Relaxed crystal structures

Sc3C2 (Fddd), relaxed in r2SCAN:
{"group": "Fddd", "origin": 2, "cell": {"a": 6.692, "b": 9.493, "c": 20.044}, "sites": [["Sc", "16e", 0.353, 0.125, 0.125], ["Sc", "32h", 0.1114, 0.3606, 0.2031], ["C", "16g", 0.125, 0.125, 0.0407], ["C", "16g", 0.125, 0.125, 0.3778]]}

Sc3C2 (Fddd), relaxed in PBEsol:
{"group": "Fddd", "origin": 2, "cell": {"a": 6.636, "b": 9.386, "c": 19.852}, "sites": [["Sc", "16e", 0.3534, 0.125, 0.125], ["Sc", "32h", 0.1118, 0.362, 0.2036], ["C", "16g", 0.125, 0.125, 0.0403], ["C", "16g", 0.125, 0.125, 0.378]]}

Sc3C2 (C2/m), relaxed in r2SCAN:
{"group": "C2/m", "cell": {"a": 17.375, "b": 3.377, "c": 5.766, "beta": 109.19}, "sites": [["Sc", "4i", 0.926, 0, 0.274], ["Sc", "4i", 0.2561, 0, 0.2905], ["Sc", "4i", 0.5767, 0, 0.2547], ["C", "2a", 0, 0, 0], ["C", "2d", 0, 0.5, 0.5], ["C", "4i", 0.1697, 0, 0.5127]]}

Y3C2 (C2/m), relaxed in r2SCAN:
{"group": "C2/m", "cell": {"a": 18.879, "b": 3.651, "c": 6.298, "beta": 108.85}, "sites": [["Y", "4i", 0.9254, 0, 0.2744], ["Y", "4i", 0.2563, 0, 0.2888], ["Y", "4i", 0.5774, 0, 0.2525], ["C", "2a", 0, 0, 0], ["C", "2d", 0, 0.5, 0.5], ["C", "4i", 0.1706, 0, 0.5108]]}

Lu3C2 (C2/m), relaxed in r2SCAN:
{"group": "C2/m", "cell": {"a": 18.22, "b": 3.516, "c": 6.069, "beta": 109.14}, "sites": [["Lu", "4i", 0.9251, 0, 0.273], ["Lu", "4i", 0.2558, 0, 0.2873], ["Lu", "4i", 0.5775, 0, 0.2542], ["C", "2a", 0, 0, 0], ["C", "2d", 0, 0.5, 0.5], ["C", "4i", 0.1695, 0, 0.5092]]}

Sc3C2 (P3m1), relaxed in r2SCAN:
{"group": "P3m1", "cell": {"a": 6.754, "c": 8.141}, "sites": [["Sc", "1b", "1/3", "2/3", 0.195], ["Sc", "3d", 0.8512, 0.1488, 0.173], ["Sc", "1a", 0, 0, 0.4952], ["Sc", "3d", 0.4902, 0.5098, 0.5106], ["Sc", "1c", "2/3", "1/3", 0.7955], ["Sc", "3d", 0.1566, 0.8434, 0.8111], ["C", "1a", 0, 0, 0.0001], ["C", "3d", 0.1679, 0.8321, 0.3229], ["C", "1b", "1/3", "2/3", 0.6813], ["C", "3d", 0.8312, 0.1688, 0.6648]]}

Sc3C2 (P2/m), relaxed in r2SCAN:
{"group": "P2/m", "cell": {"a": 17.333, "b": 3.357, "c": 5.792, "beta": 108.86}, "sites": [["Sc", "2m", 0.9137, 0, 0.2614], ["Sc", "2n", 0.0905, 0.5, 0.2739], ["Sc", "2m", 0.242, 0, 0.2501], ["Sc", "2n", 0.4194, 0.5, 0.2857], ["Sc", "2m", 0.5917, 0, 0.2889], ["Sc", "2n", 0.7619, 0.5, 0.2784], ["C", "2n", 0.168, 0.5, 0.0005], ["C", "2m", 0.167, 0, 0.4976], ["C", "1g", 0.5, 0, 0.5], ["C", "1f", 0, 0.5, 0.5], ["C", "2n", 0.3379, 0.5, 0.509]]}

Sc3C2 (C2/m), relaxed in r2SCAN:
{"group": "C2/m", "cell": {"a": 11.082, "b": 3.358, "c": 9.429, "beta": 114.24}, "sites": [["Sc", "4i", 0.9764, 0, 0.2336], ["Sc", "4i", 0.3505, 0, 0.413], ["Sc", "4i", 0.3378, 0, 0.9295], ["C", "2a", 0, 0, 0], ["C", "2c", 0, 0, 0.5], ["C", "4i", 0.3308, 0, 0.1735]]}

Sc3C2 (C2/m), relaxed in r2SCAN:
{"group": "C2/m", "cell": {"a": 14.452, "b": 3.346, "c": 6.692, "beta": 102.6}, "sites": [["Sc", "4i", 0.1655, 0, 0.0526], ["Sc", "4i", 0.1573, 0, 0.5967], ["Sc", "4i", 0.4939, 0, 0.2448], ["C", "2a", 0, 0, 0], ["C", "2c", 0, 0, 0.5], ["C", "4i", 0.327, 0, 0.1773]]}
